Relaxed point defects in MgSc2Se4 (Fd-3m)

Each is one defect in a periodic cell, named by the atoms that it adds and removes. Nearby atoms may have rearranged, and its site needn't be the most stable one. Unless it was free, the lattice is the bulk crystal's, which may come from another functional.

One Se vacancy (Mg8Sc16Se31, charge +2), relaxed in r2SCAN:
55
Lattice="0 0 11.1757 0 -11.1757 0 11.1757 0 0" pbc="T T T"
Sc 0.004 -5.529 0
Se 8.467 -11.078 0.096
Se 5.735 -8.466 0.143
Se 2.714 -5.443 0.147
Se 0.097 -2.718 0.093
Mg 0.362 -10.811 0.361
Mg 6.951 -4.226 1.398
Se 5.735 -11.029 2.707
Se 8.505 -8.463 2.711
Se 0.15 -5.438 2.71
Se 2.717 -2.667 2.709
Sc 5.96 -8.379 2.793
Se 5.431 -5.748 2.832
Sc 2.8 -5.209 2.795
Sc 11.141 -2.717 2.833
Sc 8.457 -0.039 2.838
Se 8.453 -2.724 2.859
Se 11.144 -0.03 2.919
Mg 9.903 -6.93 4.243
Mg 4.251 -1.275 4.246
Se 5.432 -8.341 5.425
Se 2.84 -5.753 5.421
Se 11.085 -2.693 5.53
Se 8.485 -0.096 5.533
Sc 0.004 -11.173 5.643
Sc 5.574 -5.609 5.563
Se 8.274 -5.54 5.634
Se 5.637 -2.909 5.631
Sc 8.357 -2.824 5.557
Se 2.715 -11.028 5.729
Se 0.148 -8.463 5.734
Sc 2.8 -8.38 5.965
Mg 6.952 -9.774 6.947
Mg 1.403 -4.229 6.944
Se 8.241 -2.942 8.232
Se 5.637 -5.542 8.264
Sc 5.565 -2.824 8.349
Se 8.455 -8.315 8.45
Sc 8.357 -5.617 8.35
Se 2.866 -2.726 8.446
Se 0.097 -11.08 8.457
Se 2.719 -8.464 8.507
Sc 11.143 -8.34 8.455
Se 11.084 -5.643 8.48
Se 5.537 -0.097 8.478
Sc 2.84 -0.04 8.453
Mg 9.661 -1.516 9.657
Mg 4.251 -6.926 9.899
Sc 8.458 -8.335 11.135
Se 11.145 -8.255 11.143
Se 8.484 -5.64 11.078
Sc 2.84 -2.719 11.133
Se 5.537 -2.695 11.076
Se 2.92 -0.033 11.14
Sc 5.65 -0.001 11.172

One Sc vacancy (Mg8Sc15Se32, charge -2, atomic moments summing to 0.6 μB), relaxed in r2SCAN:
55
Lattice="0 0 11.1757 0 -11.1757 0 11.1757 0 0" pbc="T T T"
Sc 2.804 -2.805 -0.001
Se 8.305 -11.092 0.081
Se 5.676 -8.481 0.085
Se 2.691 -5.497 0.085
Se 0.082 -2.87 0.081
Mg 1.404 -9.771 1.401
Mg 6.946 -4.231 1.376
Se 5.676 -11.088 2.693
Se 8.323 -8.468 2.705
Se 0.1 -5.5 2.698
Se 2.715 -2.848 2.711
Se 5.5 -5.693 2.8
Sc 2.886 -5.574 2.845
Sc 0 -2.805 2.803
Se 8.46 -2.714 2.845
Sc 8.372 -0.002 2.802
Se 2.874 -8.298 2.875
Sc 5.596 -8.319 2.854
Se 11.095 -0.084 2.868
Mg 9.795 -6.954 4.217
Mg 4.23 -1.378 4.229
Se 5.501 -8.37 5.481
Se 2.816 -5.681 5.49
Se 11.075 -2.702 5.498
Se 8.485 -0.087 5.495
Sc 2.887 -8.327 5.6
Sc 8.289 -2.845 5.57
Sc 0.001 0.001 5.585
Se 2.693 -11.086 5.675
Se 0.1 -8.472 5.672
Se 8.359 -5.493 5.679
Se 5.677 -2.804 5.689
Mg 6.945 -9.797 6.941
Mg 1.381 -4.221 6.952
Se 0.082 -11.092 8.303
Se 2.716 -8.461 8.326
Sc 8.289 -5.602 8.326
Sc 5.58 -2.858 8.315
Se 8.302 -2.878 8.294
Sc 2.805 -11.173 8.368
Sc 0 -8.37 8.367
Se 5.676 -5.484 8.366
Se 8.461 -8.327 8.459
Se 11.075 -5.675 8.469
Se 2.853 -2.707 8.465
Se 5.501 -0.088 8.478
Mg 4.232 -6.942 9.795
Mg 9.771 -1.404 9.769
Se 11.094 -8.305 11.088
Se 8.484 -5.678 11.084
Se 5.5 -2.695 11.085
Se 2.871 -0.083 11.089
Sc 8.372 -8.371 11.171
Sc 0 -5.587 11.172
Sc 5.588 0 11.174

One interstitial Se atom (Mg8Sc16Se33, charge -2), loosely relaxed in r2SCAN:
57
Lattice="0 0 11.1757 0 -11.1757 0 11.1757 0 0" pbc="T T T"
Sc 8.398 -8.343 0.005
Sc 11.055 -5.53 0.034
Sc 3.118 -3.056 0.047
Se 8.328 -10.998 0.068
Se 5.703 -8.286 0.127
Se 0.178 -2.864 0.091
Se 2.387 -5.82 0.236
Se 5.746 -2.121 0.175
Mg 6.862 -4.154 1.281
Mg 1.395 -9.8 1.367
Se 5.649 -11 2.747
Se 8.304 -8.457 2.723
Sc 8.339 -11.173 2.756
Sc 5.583 -8.349 2.82
Sc 2.697 -5.641 2.835
Se 11.166 -5.458 2.771
Se 2.736 -2.93 2.753
Sc -0.001 -2.769 2.771
Se 2.849 -8.356 2.927
Se 5.457 -5.669 2.854
Se 8.444 -2.708 2.861
Se 11.077 -0.07 2.886
Mg 9.793 -7.024 4.21
Mg 4.248 -1.421 4.198
Se 5.51 -8.313 5.478
Se 2.862 -5.705 5.533
Sc 5.616 -5.524 5.466
Se 11.092 -2.707 5.509
Se 8.467 -0.071 5.495
Sc 2.822 -8.414 5.613
Se 8.354 -5.459 5.586
Sc 8.354 -2.771 5.59
Sc 0.004 -0.019 5.599
Se 2.711 -11.132 5.677
Se 0.098 -8.488 5.695
Se 5.673 -2.862 5.77
Mg 6.95 -9.796 6.987
Mg 1.404 -4.19 6.998
Se 5.817 -5.828 7.97
Se 0.082 -11.132 8.304
Se 2.727 -8.514 8.323
Sc 8.416 -5.64 8.292
Se 8.336 -2.927 8.33
Sc 0.017 -8.417 8.417
Se 8.506 -8.353 8.445
Sc 2.814 -0.072 8.405
Se 5.499 -0.121 8.439
Se 11.118 -5.705 8.458
Se 2.909 -2.768 8.5
Sc 5.634 -3.047 8.706
Mg 4.158 -6.932 9.748
Mg 9.782 -1.422 9.847
Se 5.063 -4.76 10.641
Se 8.442 -5.662 11.049
Sc 5.496 -10.86 11.091
Se 11.059 -8.314 11.106
Se 2.843 -0.124 11.089

One interstitial Sc atom (Mg8Sc17Se32, charge +3), relaxed in r2SCAN:
57
Lattice="0 0 11.1757 0 -11.1757 0 11.1757 0 0" pbc="T T T"
Sc 5.581 -11.154 0.006
Se 5.614 -8.328 0.031
Se 2.838 -5.559 0.017
Sc 5.557 -5.555 0.001
Sc 2.75 -2.75 0.002
Se 8.263 -11.076 0.108
Se 0.086 -2.9 0.102
Mg 1.391 -9.774 1.366
Mg 7.303 -3.942 1.683
Se 5.685 -11.066 2.685
Se 8.268 -8.371 2.681
Se 5.553 -5.603 2.744
Se 0.08 -5.474 2.675
Se 2.774 -2.894 2.685
Sc 5.582 -8.401 2.832
Se 2.896 -8.262 2.796
Sc 2.744 -5.578 2.828
Sc 0.097 -2.732 2.843
Sc 8.427 -11.041 2.85
Se 11.124 -0.035 2.877
Se 8.613 -2.52 3.049
Mg 9.776 -6.946 4.194
Mg 4.217 -1.392 4.188
Sc 2.733 -8.431 5.469
Se 5.475 -8.258 5.496
Se 2.896 -5.686 5.491
Se 11.123 -2.702 5.541
Se 8.461 -0.034 5.544
Sc 11.172 -11.169 5.587
Se 2.706 -11.125 5.631
Se 0.038 -8.459 5.628
Sc 5.575 -5.574 5.593
Se 8.257 -5.47 5.671
Se 5.683 -2.894 5.689
Sc 8.425 -2.728 5.706
Mg 6.946 -9.773 6.984
Mg 1.392 -4.21 6.981
Se 2.538 -8.624 8.126
Se 0.038 -11.126 8.297
Sc 11.059 -8.428 8.325
Sc 8.413 -5.582 8.333
Sc 2.734 -0.108 8.326
Se 5.607 -5.552 8.429
Se 8.268 -2.897 8.378
Sc 5.584 -2.748 8.356
Se 8.383 -8.266 8.487
Se 11.076 -5.686 8.487
Se 2.897 -2.781 8.494
Se 5.476 -0.084 8.498
Mg 3.931 -7.289 9.495
Mg 9.774 -1.387 9.808
Se 11.081 -8.263 11.065
Se 8.329 -5.613 11.137
Se 2.902 -0.085 11.069
Sc 8.417 -8.416 11.172
Sc 11.154 -5.581 11.168
Se 5.564 -2.839 11.161

One interstitial Sc atom (Mg8Sc17Se32, charge +2, atomic moments summing to 0.7 μB), relaxed in r2SCAN:
57
Lattice="0 0 11.1757 0 -11.1757 0 11.1757 0 0" pbc="T T T"
Sc 5.581 -11.166 0.003
Se 5.619 -8.373 0.038
Sc 5.574 -5.573 0
Se 2.794 -5.546 0.032
Sc 2.772 -2.767 0
Se 8.273 -11.074 0.104
Se 0.089 -2.89 0.1
Mg 1.387 -9.774 1.365
Mg 7.238 -3.952 1.644
Se 5.685 -11.066 2.694
Se 8.277 -8.388 2.691
Se 0.087 -5.476 2.687
Se 2.766 -2.886 2.693
Sc 8.415 -11.063 2.839
Sc 5.581 -8.384 2.807
Se 2.885 -8.271 2.81
Sc 2.77 -5.579 2.811
Se 5.547 -5.615 2.792
Sc 0.087 -2.743 2.833
Se 11.119 -0.041 2.877
Se 8.594 -2.553 3.021
Mg 9.777 -6.945 4.194
Mg 4.219 -1.387 4.191
Sc 2.747 -8.417 5.485
Se 5.477 -8.27 5.49
Se 2.887 -5.681 5.491
Se 11.118 -2.703 5.536
Se 8.461 -0.04 5.538
Sc 11.171 -11.169 5.587
Se 2.705 -11.118 5.638
Se 0.043 -8.459 5.635
Sc 5.578 -5.577 5.589
Se 8.271 -5.475 5.679
Se 5.682 -2.886 5.688
Sc 8.414 -2.74 5.688
Mg 6.943 -9.774 6.981
Mg 1.388 -4.212 6.981
Se 2.563 -8.599 8.153
Se 0.044 -11.119 8.296
Sc 11.072 -8.416 8.337
Sc 2.748 -0.092 8.338
Sc 8.392 -5.58 8.357
Se 5.616 -5.544 8.382
Se 8.278 -2.887 8.364
Sc 5.582 -2.773 8.372
Se 8.393 -8.273 8.48
Se 11.073 -5.683 8.482
Se 2.886 -2.768 8.484
Se 5.478 -0.089 8.486
Mg 3.954 -7.236 9.53
Mg 9.776 -1.385 9.809
Se 11.074 -8.271 11.069
Se 8.371 -5.619 11.135
Se 5.55 -2.788 11.142
Se 2.89 -0.087 11.073
Sc 8.394 -8.396 11.174
Sc 11.168 -5.58 11.172

Se in place of one Mg atom (Mg7Sc16Se33, charge -2), relaxed in r2SCAN:
56
Lattice="0 0 11.1757 0 -11.1757 0 11.1757 0 0" pbc="T T T"
Se 5.79 -8.436 0.014
Se 2.746 -5.385 0.013
Se 8.268 -11.132 0.085
Se 0.049 -2.907 0.082
Mg 6.995 -4.184 1.302
Se 3.275 -7.897 2.512
Se 5.626 -11.03 2.693
Se 8.445 -8.516 2.685
Se 0.143 -5.541 2.695
Se 2.664 -2.726 2.679
Se 1.616 -9.557 2.834
Sc 5.819 -8.327 2.753
Sc 2.848 -5.353 2.761
Sc 11.111 -2.854 2.797
Sc 8.317 -0.066 2.805
Se 5.587 -5.591 2.875
Se 8.403 -2.773 2.888
Se 10.911 -0.259 2.954
Mg 9.857 -7.015 4.189
Mg 4.158 -1.317 4.195
Sc 2.616 -8.538 5.134
Se 5.447 -8.34 5.431
Se 2.836 -5.72 5.438
Se 11.039 -2.787 5.526
Se 8.383 -0.14 5.532
Sc 5.54 -5.64 5.585
Sc 8.338 -2.841 5.602
Sc 11.114 -0.058 5.602
Se 8.272 -5.557 5.656
Se 5.621 -2.907 5.652
Se 11.144 -8.511 5.769
Se 2.66 -0.021 5.762
Mg 6.939 -9.746 6.955
Mg 1.421 -4.23 6.957
Se 2.73 -8.451 8.163
Se 0.058 -11.119 8.325
Se 5.651 -5.527 8.287
Se 8.273 -2.91 8.3
Sc 2.786 -11.127 8.446
Sc 0.052 -8.396 8.446
Se 8.471 -8.322 8.437
Se 11.086 -5.669 8.432
Sc 8.376 -5.626 8.368
Sc 5.555 -2.801 8.363
Se 2.861 -2.706 8.427
Se 5.512 -0.091 8.43
Mg 4.132 -7.045 9.778
Mg 9.768 -1.408 9.8
Sc 5.517 -11.14 11.131
Sc 8.515 -8.421 11.12
Se 11.142 -8.287 11.067
Sc 0.043 -5.658 11.131
Se 8.491 -5.69 11.068
Sc 2.763 -2.663 11.118
Se 5.493 -2.69 11.065
Se 2.886 -0.037 11.061

Se in place of one Mg atom (Mg7Sc16Se33, charge +1, atomic moments summing to 0.7 μB), relaxed in r2SCAN:
56
Lattice="0 0 11.1757 0 -11.1757 0 11.1757 0 0" pbc="T T T"
Sc 5.712 -11.145 0.026
Sc 0.013 -5.505 0.004
Sc 2.795 -2.885 0.018
Se 8.362 -11.07 0.107
Se 5.665 -8.459 0.089
Se 2.716 -5.534 0.083
Se 0.098 -2.841 0.111
Se 1.153 -10.052 1.103
Mg 6.985 -4.179 1.405
Se 5.661 -11.082 2.711
Se 8.327 -8.479 2.697
Se 0.098 -5.557 2.698
Se 2.701 -2.886 2.708
Sc 5.605 -8.352 2.819
Sc 2.824 -5.605 2.814
Sc 11.168 -2.896 2.834
Sc 8.334 -0.005 2.825
Se 2.949 -8.26 2.905
Se 5.526 -5.653 2.896
Se 8.463 -2.711 2.894
Se 11.071 -0.187 2.933
Mg 9.751 -6.978 4.19
Mg 4.197 -1.423 4.175
Se 5.524 -8.281 5.518
Se 2.885 -5.659 5.515
Se 11.09 -2.703 5.523
Se 8.481 -0.072 5.517
Se 2.713 -11.091 5.63
Se 0.094 -8.476 5.608
Sc 2.821 -8.361 5.56
Sc 5.595 -5.568 5.609
Sc 8.371 -2.791 5.605
Sc 0.007 -11.174 5.658
Se 8.304 -5.492 5.687
Se 5.669 -2.856 5.697
Mg 6.984 -9.766 6.999
Mg 1.411 -4.181 6.997
Sc 2.794 -11.155 8.277
Se 0.097 -11.065 8.327
Se 2.705 -8.463 8.279
Sc 11.173 -8.347 8.264
Se 5.67 -5.481 8.32
Se 8.287 -2.863 8.315
Sc 8.371 -5.572 8.387
Sc 5.575 -2.774 8.404
Se 8.47 -8.283 8.467
Se 11.09 -5.657 8.474
Se 2.867 -2.684 8.488
Se 5.491 -0.056 8.504
Mg 4.193 -6.998 9.751
Mg 9.787 -1.404 9.768
Se 11.086 -8.245 10.982
Se 8.488 -5.665 11.106
Se 5.491 -2.665 11.121
Se 2.892 -0.089 11.069
Sc 8.335 -8.356 11.175

Se in place of one Mg atom (Mg7Sc16Se33, charge -1, atomic moments summing to 0.7 μB), loosely relaxed in r2SCAN:
56
Lattice="0 0 11.1757 0 -11.1757 0 11.1757 0 0" pbc="T T T"
Se 5.761 -8.434 0.038
Se 2.742 -5.394 0.017
Se 8.257 -11.125 0.073
Se 0.047 -2.908 0.074
Mg 6.987 -4.196 1.301
Se 3.213 -7.953 2.551
Se 5.627 -11.041 2.7
Se 8.441 -8.519 2.674
Se 0.147 -5.547 2.677
Sc 2.848 -5.347 2.738
Se 2.669 -2.735 2.683
Sc 5.828 -8.355 2.761
Sc 11.121 -2.878 2.781
Sc 8.315 -0.073 2.779
Se 5.566 -5.63 2.866
Se 8.415 -2.771 2.875
Se 10.944 -0.254 2.901
Se 1.345 -9.318 2.97
Mg 9.834 -6.987 4.177
Mg 4.196 -1.36 4.21
Sc 2.728 -8.523 5.3
Se 5.489 -8.343 5.443
Se 2.853 -5.724 5.429
Se 11.054 -2.793 5.508
Se 8.41 -0.143 5.506
Sc 5.552 -5.632 5.587
Sc 8.347 -2.845 5.597
Sc 11.128 -0.091 5.605
Se 0.004 -8.513 5.708
Se 8.275 -5.552 5.652
Se 5.637 -2.916 5.663
Se 2.68 -0.016 5.737
Mg 6.964 -9.783 6.965
Mg 1.435 -4.232 6.955
Se 2.736 -8.452 8.158
Se 0.061 -11.117 8.304
Se 5.657 -5.526 8.287
Se 8.279 -2.905 8.296
Sc 2.785 -11.142 8.448
Sc 0.044 -8.393 8.434
Se 8.48 -8.322 8.418
Se 11.091 -5.678 8.413
Sc 8.378 -5.618 8.364
Sc 5.563 -2.805 8.38
Se 2.862 -2.704 8.434
Se 5.503 -0.094 8.439
Mg 4.144 -7.028 9.773
Mg 9.766 -1.403 9.793
Se 11.139 -8.295 11.037
Sc 5.508 -11.141 11.135
Sc 8.506 -8.418 11.108
Sc 0.036 -5.651 11.113
Se 8.488 -5.694 11.061
Sc 2.755 -2.662 11.118
Se 5.482 -2.686 11.078
Se 2.862 -0.019 11.081

Se in place of one Sc atom (Mg8Sc15Se33, charge +1), relaxed in r2SCAN:
56
Lattice="0 0 11.1757 0 -11.1757 0 11.1757 0 0" pbc="T T T"
Sc 8.373 -8.391 0.009
Sc 11.169 -5.595 0.007
Sc 2.789 -2.8 0.004
Sc 5.579 -0.007 0.006
Se 8.285 -11.095 0.096
Se 5.654 -8.46 0.081
Se 2.718 -5.522 0.077
Se 0.081 -2.89 0.089
Mg 1.373 -9.804 1.389
Mg 6.995 -4.174 1.447
Se 5.653 -11.11 2.729
Se 8.252 -8.473 2.717
Se 0.057 -5.519 2.732
Se 2.693 -2.913 2.706
Sc 5.551 -8.416 2.773
Sc 2.741 -5.621 2.762
Sc 11.167 -2.795 2.793
Sc 8.372 -0.004 2.799
Se 2.849 -8.324 2.867
Se 5.471 -5.674 2.93
Se 8.466 -2.707 2.912
Se 11.078 -0.091 2.891
Mg 9.726 -7.01 4.181
Mg 4.164 -1.447 4.172
Se 5.471 -8.262 5.516
Se 2.914 -5.695 5.497
Se 11.101 -2.732 5.518
Se 8.441 -0.08 5.522
Sc 2.74 -8.431 5.57
Se 5.58 -5.598 5.597
Sc 8.417 -2.765 5.619
Sc 11.167 -0.008 5.596
Se 2.717 -11.116 5.668
Se 0.056 -8.459 5.673
Se 8.245 -5.498 5.694
Se 5.686 -2.932 5.674
Mg 6.995 -9.745 7.017
Mg 1.433 -4.183 7.009
Se 0.081 -11.102 8.3
Se 2.692 -8.484 8.278
Se 5.686 -5.517 8.259
Se 8.309 -2.868 8.322
Sc 11.167 -8.399 8.397
Sc 8.418 -5.572 8.427
Sc 5.607 -2.773 8.418
Sc 2.787 -0.009 8.391
Se 8.466 -8.279 8.483
Se 11.102 -5.674 8.459
Se 2.906 -2.717 8.472
Se 5.506 -0.082 8.459
Mg 4.162 -7.02 9.744
Mg 9.783 -1.39 9.802
Se 11.079 -8.3 11.1
Se 8.442 -5.668 11.112
Se 5.507 -2.73 11.11
Se 2.873 -0.096 11.094

Se in place of one Sc atom (Mg8Sc15Se33, charge -1), relaxed in r2SCAN:
56
Lattice="0 0 11.1757 0 -11.1757 0 11.1757 0 0" pbc="T T T"
Se 5.698 -8.497 0.03
Sc 8.413 -8.353 0.009
Sc 11.169 -5.576 0.002
Se 2.688 -5.48 0
Sc 5.594 -0.021 0.029
Se 8.303 -11.072 0.091
Se 0.1 -2.867 0.071
Mg 1.414 -9.773 1.42
Mg 6.967 -4.211 1.384
Sc 2.887 -5.578 2.647
Se 5.664 -11.03 2.725
Se 8.316 -8.432 2.7
Sc 5.591 -8.256 2.676
Se 0.114 -5.498 2.689
Se 2.729 -2.848 2.678
Sc 8.37 -11.156 2.805
Se 5.489 -5.665 2.797
Sc 0.007 -2.793 2.785
Se 8.465 -2.693 2.838
Se 2.883 -8.29 2.877
Se 11.087 -0.077 2.869
Mg 9.795 -6.931 4.221
Mg 4.231 -1.397 4.22
Se 2.568 -5.665 5.314
Se 5.51 -8.501 5.421
Se 11.075 -2.692 5.475
Se 8.47 -0.089 5.492
Sc 8.299 -2.874 5.552
Sc 11.163 -0.008 5.575
Se 2.688 -11.085 5.668
Se 0.071 -8.49 5.686
Sc 2.783 -8.36 5.665
Se 8.362 -5.498 5.698
Se 5.667 -2.831 5.699
Se 4.822 -6.305 6.404
Mg 7.053 -9.835 7.043
Mg 1.34 -4.13 6.99
Se 0.072 -11.125 8.297
Sc 8.498 -5.549 8.289
Se 8.341 -2.843 8.277
Sc 5.636 -2.731 8.289
Se 2.674 -8.523 8.363
Sc 11.159 -8.423 8.388
Se 2.907 -2.727 8.44
Sc 2.78 -0.035 8.368
Se 8.475 -8.282 8.468
Se 11.163 -5.703 8.477
Se 5.493 -0.047 8.497
Se 5.812 -5.455 8.636
Mg 4.177 -7.021 9.806
Mg 9.77 -1.393 9.806
Se 11.105 -8.301 11.101
Se 8.498 -5.651 11.072
Se 5.517 -2.691 11.069
Se 2.876 -0.079 11.089
Sc 2.816 -2.767 11.163

Se in place of one Sc atom (Mg8Sc15Se33, charge -3), relaxed in r2SCAN:
56
Lattice="0 0 11.1757 0 -11.1757 0 11.1757 0 0" pbc="T T T"
Sc 5.635 -11.164 0.031
Sc 8.4 -8.356 0.017
Sc 2.854 -2.743 0.007
Se 8.354 -11.083 0.1
Se 5.715 -8.478 0.106
Se 0.126 -2.863 0.074
Mg 1.43 -9.765 1.417
Mg 6.966 -4.249 1.398
Se 0.003 -5.526 2.541
Sc 2.898 -5.626 2.58
Se 5.728 -11.099 2.697
Se 8.384 -8.457 2.722
Se 2.754 -2.868 2.7
Se 5.475 -5.672 2.826
Sc 0.033 -2.83 2.807
Se 8.5 -2.717 2.84
Sc 8.413 0.001 2.827
Se 2.94 -8.327 2.862
Sc 5.643 -8.317 2.889
Se 11.141 -0.113 2.865
Mg 4.251 -1.362 4.245
Mg 9.882 -6.951 4.277
Se 1.88 -5.743 4.982
Se 5.561 -8.486 5.469
Se 11.149 -2.724 5.517
Se 8.559 -0.119 5.504
Se 8.349 -5.513 5.641
Sc 8.366 -2.883 5.573
Sc 0.076 -0.059 5.59
Se 2.752 -11.032 5.687
Se 0.108 -8.572 5.698
Sc 2.944 -8.135 5.687
Se 5.752 -2.724 5.715
Se 3.758 -5.664 6.588
Mg 7.014 -9.851 6.941
Mg 1.544 -4.24 7.043
Sc 8.401 -5.632 8.239
Se 0.126 -11.148 8.314
Se 8.366 -2.897 8.296
Sc 5.649 -2.805 8.321
Sc 2.856 -11.171 8.358
Se 2.701 -8.535 8.412
Sc 0.01 -8.442 8.363
Se 11.112 -5.719 8.413
Se 8.484 -8.354 8.468
Se 5.779 -5.472 8.54
Se 2.915 -2.646 8.503
Se 5.56 -0.071 8.52
Mg 4.239 -7.006 9.777
Mg 9.794 -1.411 9.788
Se 8.487 -5.664 11.042
Se 11.117 -8.311 11.087
Sc 11.171 -5.582 11.074
Se 2.688 -5.468 11.117
Se 5.552 -2.674 11.104
Se 2.916 -0.06 11.116

Se in place of one Sc atom (Mg8Sc15Se33, charge -2, atomic moments summing to 0.6 μB), relaxed in r2SCAN:
56
Lattice="0 0 11.1757 0 -11.1757 0 11.1757 0 0" pbc="T T T"
Sc 8.413 -8.37 0.007
Sc 2.839 -2.737 0.003
Sc 5.632 -0.003 0.021
Se 8.345 -11.089 0.09
Se 5.726 -8.495 0.096
Se 0.115 -2.867 0.073
Mg 1.427 -9.775 1.41
Mg 6.967 -4.24 1.394
Sc 2.921 -5.623 2.542
Se 0.074 -5.528 2.617
Se 5.71 -11.104 2.691
Se 8.368 -8.464 2.704
Se 2.747 -2.875 2.692
Se 2.93 -8.318 2.849
Sc 5.634 -8.319 2.847
Se 5.48 -5.678 2.817
Sc 0.026 -2.816 2.799
Se 8.488 -2.721 2.839
Sc 8.397 -0.003 2.814
Se 11.125 -0.102 2.862
Mg 9.838 -6.975 4.243
Mg 4.254 -1.386 4.238
Se 2.102 -5.686 5.069
Se 5.581 -8.444 5.444
Se 11.113 -2.693 5.499
Se 8.53 -0.12 5.495
Sc 8.326 -2.881 5.56
Sc 0.054 -0.018 5.575
Se 2.747 -11.044 5.673
Se 0.146 -8.512 5.682
Sc 2.98 -8.219 5.651
Se 8.365 -5.511 5.653
Se 5.684 -2.849 5.705
Mg 7.023 -9.819 6.937
Se 3.733 -5.803 6.885
Mg 1.442 -4.14 7.032
Sc 8.466 -5.62 8.235
Se 0.121 -11.133 8.299
Se 8.354 -2.888 8.282
Sc 5.647 -2.756 8.321
Sc 2.845 -0.002 8.347
Se 2.708 -8.531 8.406
Sc 0.009 -8.434 8.363
Se 11.145 -5.708 8.444
Se 8.497 -8.338 8.458
Se 5.8 -5.478 8.55
Se 2.913 -2.649 8.486
Se 5.553 -0.06 8.493
Mg 4.237 -7.029 9.823
Mg 9.792 -1.406 9.779
Se 8.479 -5.665 11.035
Se 11.119 -8.307 11.085
Sc 11.164 -5.583 11.118
Se 2.684 -5.464 11.104
Se 5.54 -2.689 11.085
Se 2.911 -0.061 11.095

Mg in place of one Se atom (Mg9Sc16Se31, charge +2), relaxed in r2SCAN:
56
Lattice="0 0 11.1757 0 -11.1757 0 11.1757 0 0" pbc="T T T"
Sc 5.647 -11.157 0.015
Se 2.901 -11.146 0.026
Sc 8.453 -8.309 0.036
Sc 0.029 -5.511 0.02
Sc 2.877 -2.722 0.021
Se 8.496 -11.055 0.116
Se 5.738 -8.453 0.123
Se 0.064 -8.289 0.074
Se 2.724 -5.45 0.13
Se 0.118 -2.688 0.106
Mg 0.258 -10.954 0.223
Mg 7.001 -4.178 1.434
Mg 1.975 -8.866 2.299
Se 5.738 -11.046 2.719
Se 0.125 -5.434 2.727
Se 2.758 -2.802 2.73
Sc 5.719 -8.361 2.808
Se 8.363 -8.417 2.753
Sc 2.816 -5.448 2.826
Se 0.063 -11.096 2.884
Sc 8.454 -11.134 2.864
Se 5.489 -5.691 2.862
Sc 0.045 -2.709 2.856
Se 8.525 -2.653 2.862
Mg 9.843 -6.926 4.244
Mg 4.235 -1.318 4.231
Se 5.489 -8.308 5.479
Se 2.869 -5.678 5.492
Se 11.111 -2.664 5.54
Se 8.514 -0.066 5.549
Sc 5.588 -5.589 5.581
Sc 8.376 -2.797 5.554
Sc 0.03 -11.15 5.662
Se 2.726 -11.041 5.722
Se 0.124 -8.443 5.736
Sc 2.816 -8.344 5.723
Se 8.297 -5.506 5.665
Se 5.667 -2.877 5.651
Mg 6.999 -9.736 6.992
Mg 1.428 -4.174 6.997
Se 8.253 -2.94 8.232
Se 5.667 -5.52 8.293
Se 2.759 -8.441 8.369
Sc 8.376 -5.618 8.373
Sc 5.573 -2.808 8.363
Sc 2.877 -11.151 8.45
Se 0.118 -11.065 8.481
Sc 0.045 -8.316 8.461
Se 8.525 -8.31 8.516
Se 11.111 -5.631 8.507
Se 2.884 -2.674 8.497
Se 5.564 -0.076 8.5
Mg 9.641 -1.521 9.649
Mg 4.235 -6.939 9.852
Se 8.514 -5.623 11.104
Se 5.564 -2.672 11.095

Mg in place of one Se atom (Mg9Sc16Se31, charge +4), relaxed in r2SCAN:
56
Lattice="0 0 11.1757 0 -11.1757 0 11.1757 0 0" pbc="T T T"
Mg 2.61 -8.578 0.027
Se 0 -8.315 0.042
Sc 8.415 -8.334 0
Sc 2.838 -2.768 0.001
Se 2.851 -0.008 0.04
Se 8.454 -11.072 0.109
Sc 11.122 -5.48 0.05
Se 0.098 -2.72 0.106
Sc 5.685 -0.051 0.051
Se 5.514 -8.467 0.218
Se 2.703 -5.652 0.217
Mg 0.171 -10.99 0.382
Mg 6.976 -4.199 1.448
Se 5.744 -11.01 2.738
Se 8.498 -8.445 2.712
Se 0.164 -5.429 2.739
Se 2.73 -2.665 2.712
Se 5.434 -5.74 2.838
Sc 5.961 -8.365 2.893
Sc 2.81 -5.2 2.894
Se 8.477 -2.696 2.873
Sc 11.153 -2.709 2.885
Sc 8.465 -0.022 2.892
Se 11.163 -0.01 2.956
Mg 9.918 -6.925 4.26
Mg 4.253 -1.255 4.265
Se 5.456 -8.3 5.488
Se 2.876 -5.725 5.486
Sc 5.626 -5.551 5.527
Se 8.319 -5.512 5.633
Se 5.663 -2.858 5.635
Sc 8.384 -2.794 5.566
Se 11.114 -2.662 5.564
Se 8.513 -0.064 5.568
Sc 0.02 -11.153 5.662
Se 2.741 -10.985 5.767
Se 0.189 -8.432 5.771
Sc 2.838 -8.339 6.02
Mg 6.969 -9.772 6.981
Mg 1.403 -4.205 6.978
Se 5.741 -5.441 8.189
Se 8.254 -2.928 8.237
Sc 8.426 -5.589 8.332
Sc 5.591 -2.757 8.338
Sc 11.117 -8.33 8.444
Sc 2.85 -0.063 8.442
Se 0.13 -11.048 8.506
Se 8.453 -8.301 8.511
Se 11.128 -5.644 8.543
Se 2.876 -2.726 8.51
Se 5.535 -0.054 8.544
Se 2.778 -8.399 8.601
Mg 9.662 -1.506 9.619
Mg 4.473 -6.692 9.819
Se 8.455 -5.668 11.095
Se 5.508 -2.717 11.097
